Relaxed surfaces of Cu2C3S3 (P-1)

Miller indices refer to the conventional cell with roughly a = 3.9 Å, b = 8.2 Å, c = 8.3 Å, alpha = 64.0°, beta = 83.5°, gamma = 84.5°. A slab's termination, or an adsorbate's site, needn't be the most stable one. Unless it was free, the lattice is the bulk crystal's, which may come from another functional.

A (111) slab (18 C, 12 Cu and 18 S atoms), relaxed in r2SCAN with the first 16 atoms held:
48
Lattice="8.6998 0 0 -4.2666 7.5854 0 0 0 23.487" pbc="T T F"
Cu 2.02 1.949 10.641
S 4.828 2.194 11.471
S -1.136 3.744 11.501
C 6.057 4.623 11.629
S -1.111 6.869 11.558
Cu 6.981 1.535 11.744
C 4.835 3.945 11.656
Cu 0.497 5.328 11.744
C -2.632 6.019 11.704
C 3.627 4.636 11.783
C 4.859 6.711 11.831
S 2.106 3.786 11.929
C 3.637 6.033 11.858
S 0.434 0.877 12.016
S 2.131 6.911 11.986
Cu 3.241 1.122 12.846
S 3.543 4.637 7.565
Cu 3.881 2.447 7.737
S 6.245 2.987 7.731
S 4.564 0.13 7.892
C -2.447 4.739 7.949
C 5.047 5.447 7.91
Cu 1.913 6.118 7.913
S 0.279 4.559 8.026
C -1.225 5.429 8.026
S 7.811 0.14 8.094
Cu -0.284 2.366 8.073
C -3.647 6.842 8.081
C -1.219 6.83 8.09
C -2.428 7.517 8.184
S 1.851 1.675 8.427
Cu 5.423 1.63 9.441
Cu -0.162 1.441 14.046
S 3.411 1.396 15.06
C 3.423 3.139 15.303
Cu 5.545 0.704 15.414
S 6.15 2.93 15.393
C 2.214 3.826 15.397
C 4.642 3.814 15.406
C 2.22 5.227 15.461
C 3.442 5.916 15.538
S 0.716 6.097 15.461
S 0.698 2.941 15.595
Cu -0.918 4.538 15.574
C 4.648 5.208 15.577
S 7.716 0.083 15.756
Cu 1.38 0.623 15.75
S -2.549 6.018 15.922

A (110) slab (36 C, 24 Cu and 36 S atoms), relaxed in r2SCAN with the first 34 atoms held:
96
Lattice="8.6998 0 0 -2.4573 15.4194 0 0 0 24.6802" pbc="T T F"
Cu 3.529 2.374 10.583
Cu 6.65 10.084 10.583
S 1.375 2.832 11.13
S 4.497 10.541 11.13
S 7.354 4.455 11.462
S 1.775 12.165 11.462
Cu 7.268 2.23 11.752
S 4.112 4.22 11.821
C 1.383 4.469 11.777
Cu 1.689 9.94 11.752
S -1.467 11.929 11.821
C 4.504 12.179 11.777
C 0.175 5.141 11.984
C 3.296 12.851 11.984
C 2.605 5.058 12.115
C 5.727 12.767 12.115
Cu 5.745 5.736 12.34
Cu 0.167 13.445 12.34
C 0.185 6.413 12.565
C 3.306 14.123 12.565
C 2.616 6.33 12.696
C 5.737 14.039 12.696
Cu 1.101 1.531 12.928
C 1.407 7.002 12.903
S 7.379 7.251 12.859
Cu 4.222 9.241 12.928
C 4.529 14.712 12.903
S 1.8 14.961 12.859
S 4.136 7.016 13.219
S -1.442 14.725 13.219
S 6.993 0.93 13.55
S 1.415 8.64 13.55
Cu 4.84 1.387 14.097
Cu -0.738 9.097 14.097
S -0.122 3.819 7.642
S 3.16 11.429 7.654
S 5.927 5.461 7.926
S 0.503 13.141 7.878
S 2.696 5.243 8.203
C -0.048 5.496 8.204
C 3.233 13.112 8.236
C 7.458 6.234 8.334
S 5.97 12.844 8.264
Cu 5.313 10.69 8.364
C 2.037 13.832 8.389
C 1.198 6.085 8.496
C 4.462 13.711 8.547
Cu 6.551 3.415 8.591
Cu 0.954 11.126 8.612
Cu 4.314 6.742 8.745
C 7.49 7.55 8.81
Cu -1.089 14.342 8.848
C 2.047 15.115 8.946
C 1.206 7.37 9.059
S 5.95 8.416 9.058
C 4.479 15.016 9.078
C 0.018 8.091 9.216
C 5.728 0.29 9.274
S 2.981 0.506 9.274
Cu 0.024 2.445 9.356
Cu 3.044 10.115 9.437
S 8.461 0.254 9.647
S 2.73 7.952 9.706
S 5.688 1.912 9.987
S 0.061 9.668 9.993
S 2.729 1.803 14.688
S 5.803 9.559 14.693
S 0.06 3.519 14.974
S 3.029 11.217 15.034
Cu 8.446 1.356 15.243
Cu 2.766 9.026 15.324
S -0.19 10.965 15.406
C 5.762 11.181 15.406
C 2.772 3.38 15.464
S 5.541 3.055 15.623
C 1.584 4.101 15.621
C 4.554 11.875 15.603
C -1.714 11.776 15.734
Cu 1.422 12.549 15.832
C 4.001 3.922 15.87
Cu 7.176 4.729 15.935
Cu 1.836 0.345 16.068
Cu 4.939 8.056 16.089
C 4.571 13.179 16.133
C 1.593 5.386 16.184
Cu 6.177 0.781 16.316
C 4.032 5.237 16.346
C -1.704 13.059 16.291
C 5.8 13.779 16.444
S 3.063 14.047 16.416
C 2.838 5.975 16.476
S 0.094 6.228 16.477
S 5.564 6.01 16.754
S -0.17 13.75 16.802
S 8.33 0.042 17.026
S 2.912 7.652 17.038

A (100) slab (36 C, 24 Cu and 36 S atoms), relaxed in r2SCAN with the first 34 atoms held:
96
Lattice="8.3176 0 0 0.9429 14.7381 0 0 0 25.6743" pbc="T T F"
Cu 5.053 7.088 10.915
Cu 1.366 14.457 10.915
S 1.006 1.871 11.083
S 5.636 9.24 11.083
Cu 3.101 2.397 11.698
Cu 7.731 9.766 11.698
S 6.722 0.303 11.822
S 3.035 7.672 11.822
C 8.117 2.635 12.091
C 4.429 10.004 12.091
S 1.489 4.782 12.285
S 6.12 12.151 12.285
C 6.934 1.947 12.379
C 3.246 9.316 12.379
C 8.286 3.94 12.563
C 4.599 11.309 12.563
Cu 1.105 6.948 12.837
Cu 5.736 14.317 12.837
C 5.929 2.587 13.111
C 2.242 9.956 13.111
C 7.282 4.58 13.296
C 3.595 11.949 13.296
S 4.409 1.745 13.39
S 0.721 9.114 13.39
C 6.099 3.893 13.583
C 2.412 11.262 13.583
S 7.494 6.224 13.853
S 3.806 13.593 13.853
Cu 2.798 4.13 13.976
Cu 7.428 11.499 13.976
S 4.893 4.656 14.592
S 1.205 12.025 14.592
Cu 5.476 6.808 14.76
Cu 1.788 14.177 14.76
S 0.694 2.088 7.298
S 5.191 9.26 7.401
S 2.563 7.847 8.005
S 6.473 0.452 8.084
C 7.713 2.876 8.199
C 3.945 10.164 8.192
S 1.091 5.008 8.34
S 5.674 12.285 8.288
Cu 0.43 0.149 8.386
Cu 6.85 10.237 8.431
C 6.545 2.161 8.511
Cu 2.347 2.908 8.491
C 2.718 9.508 8.468
C 7.863 4.191 8.645
C 4.1 11.507 8.58
Cu 5.386 14.495 8.909
Cu 0.677 7.175 8.972
C 5.514 2.815 9.201
C 1.712 10.197 9.155
C 3.053 12.203 9.182
C 6.846 4.834 9.352
S 3.17 13.939 9.448
S 4.029 1.929 9.535
S 8.549 9.33 9.526
C 5.66 4.143 9.637
C 1.877 11.528 9.552
S 7.071 6.47 9.926
Cu 6.901 12.056 10.139
Cu 2.346 4.742 10.153
S 9.063 12.302 10.643
S 4.491 4.908 10.711
S 1.407 1.619 14.963
S 6.096 8.963 15.032
Cu 3.553 1.785 15.521
Cu 8.257 9.209 15.535
S 7.145 0.057 15.749
C 0.238 2.385 16.037
S 1.869 4.598 16.139
C 4.964 9.737 16.122
S 6.61 11.935 16.148
S 3.671 7.326 16.227
C 7.37 1.693 16.322
C 0.384 3.712 16.473
C 3.788 9.062 16.493
C 5.129 11.068 16.52
Cu 6.164 14.091 16.703
Cu 1.456 6.77 16.765
C 6.352 2.337 17.03
C 2.741 9.758 17.094
Cu 3.551 3.619 17.183
C 7.67 4.366 17.163
Cu 8.309 11.028 17.244
C 4.123 11.757 17.206
S 4.807 1.519 17.334
Cu 5.468 6.378 17.288
S 1.167 8.98 17.386
C 6.503 3.651 17.475
C 2.897 11.102 17.482
S 7.743 6.075 17.591
S 4.278 13.418 17.669
S 1.65 12.006 18.273
S 5.204 4.439 18.376
